Relaxed surfaces of Co2Zn (P21/m)

Miller indices refer to the conventional cell with roughly a = 4.3 Å, b = 2.6 Å, c = 6.2 Å, beta = 87.7°. A slab's termination, or an adsorbate's site, needn't be the most stable one. Unless it was free, the lattice is the bulk crystal's, which may come from another functional.

A (001) slab (8 Co and 4 Zn atoms, net moment 14 μB), relaxed in r2SCAN:
12
Lattice="2.5641 0 0 0 4.3438 0 0 0 24.4036" pbc="T T F"
Zn 1.923 3.901 6.881
Co 0.641 1.732 7.148
Co 1.923 1.093 9.04
Co 0.641 3.191 9.118
Zn 0.641 0.454 11.119
Co 1.923 2.608 11.15
Co 0.641 1.982 13.254
Zn 1.923 4.137 13.284
Co 1.923 1.399 15.286
Co 0.641 3.497 15.364
Co 1.923 2.858 17.256
Zn 0.641 0.689 17.523

A (001) slab with O added as an adsorbate (32 Co, 1 O and 16 Zn atoms, net moment 56.4 μB), relaxed in r2SCAN with the first 24 atoms held:
49
Lattice="5.1282 4.3438 0 -5.1282 4.3438 0 0 0 24.4036" pbc="T T F"
Zn -3.205 3.901 5.631
Zn -0.641 3.901 5.631
Zn 1.923 3.901 5.631
Zn 4.487 3.901 5.631
Co -1.923 1.732 5.898
Co 0.641 1.732 5.898
Co -1.923 6.076 5.898
Co 0.641 6.076 5.898
Co -0.641 1.093 7.79
Co -3.205 5.437 7.79
Co -0.641 5.437 7.79
Co 1.923 5.437 7.79
Co -1.923 3.191 7.868
Co 0.641 3.191 7.868
Co 3.205 3.191 7.868
Co 0.641 7.535 7.868
Co -0.641 2.608 9.9
Co 1.923 2.608 9.9
Zn -4.487 4.798 9.869
Zn -1.923 4.798 9.869
Zn 0.641 4.798 9.869
Zn 3.205 4.798 9.869
Co -0.641 6.952 9.9
Co 1.923 6.952 9.9
Co -1.923 1.997 12.026
Co 0.627 1.999 12.006
Zn -3.199 4.158 12.024
Zn -0.647 4.158 12.024
Zn 1.918 4.15 12.045
Zn 4.493 4.15 12.045
Co 0.655 6.343 12.006
Co -1.923 6.35 11.984
Co -3.199 5.779 13.991
Co -0.647 5.779 13.991
Co -0.647 1.411 14.068
Co -1.923 3.499 14.118
Co 0.592 3.518 14.112
Co 3.205 3.556 14.128
Co 1.929 5.755 14.068
Co 0.69 7.861 14.112
Co 1.892 2.887 15.985
Co -0.61 7.231 15.985
Co -3.249 2.854 16.121
Co -0.597 2.854 16.121
Zn 0.692 0.698 16.197
Zn 0.59 5.042 16.197
Zn -1.923 5.118 16.154
Zn 3.205 4.907 16.446
O -1.923 2.314 17.297

A (001) slab with O added as an adsorbate (32 Co, 1 O and 16 Zn atoms, net moment 55.9 μB), relaxed in r2SCAN with the first 24 atoms held:
49
Lattice="5.1282 4.3438 0 -5.1282 4.3438 0 0 0 24.4036" pbc="T T F"
Zn -3.205 3.901 5.631
Zn -0.641 3.901 5.631
Zn 1.923 3.901 5.631
Zn 4.487 3.901 5.631
Co -1.923 1.732 5.898
Co 0.641 1.732 5.898
Co -1.923 6.076 5.898
Co 0.641 6.076 5.898
Co -0.641 1.093 7.79
Co -3.205 5.437 7.79
Co -0.641 5.437 7.79
Co 1.923 5.437 7.79
Co -1.923 3.191 7.868
Co 0.641 3.191 7.868
Co 3.205 3.191 7.868
Co 0.641 7.535 7.868
Co -0.641 2.608 9.9
Co 1.923 2.608 9.9
Zn -4.487 4.798 9.869
Zn -1.923 4.798 9.869
Zn 0.641 4.798 9.869
Zn 3.205 4.798 9.869
Co -0.641 6.952 9.9
Co 1.923 6.952 9.9
Co -1.921 1.989 12.008
Co 0.641 1.995 12.004
Zn -3.206 4.15 12.032
Zn -0.646 4.146 12.033
Zn 1.928 4.147 12.033
Zn 4.488 4.15 12.032
Co -1.925 6.333 12.008
Co 0.641 6.342 12.007
Co -0.624 1.383 14.049
Co -3.223 5.726 14.049
Co -0.627 5.736 14.031
Co 1.909 5.737 14.031
Co -1.949 3.484 14.111
Co 0.641 3.498 14.089
Co 3.231 3.484 14.111
Co 0.641 7.842 14.115
Co -0.654 2.878 15.99
Co 1.936 2.878 15.99
Co -3.198 2.85 16.069
Co -0.648 7.193 16.069
Zn 0.641 4.993 16.222
Zn -1.9 5.054 16.201
Zn 3.182 5.054 16.2
Zn 0.641 0.849 16.435
O 0.641 7.825 17.275
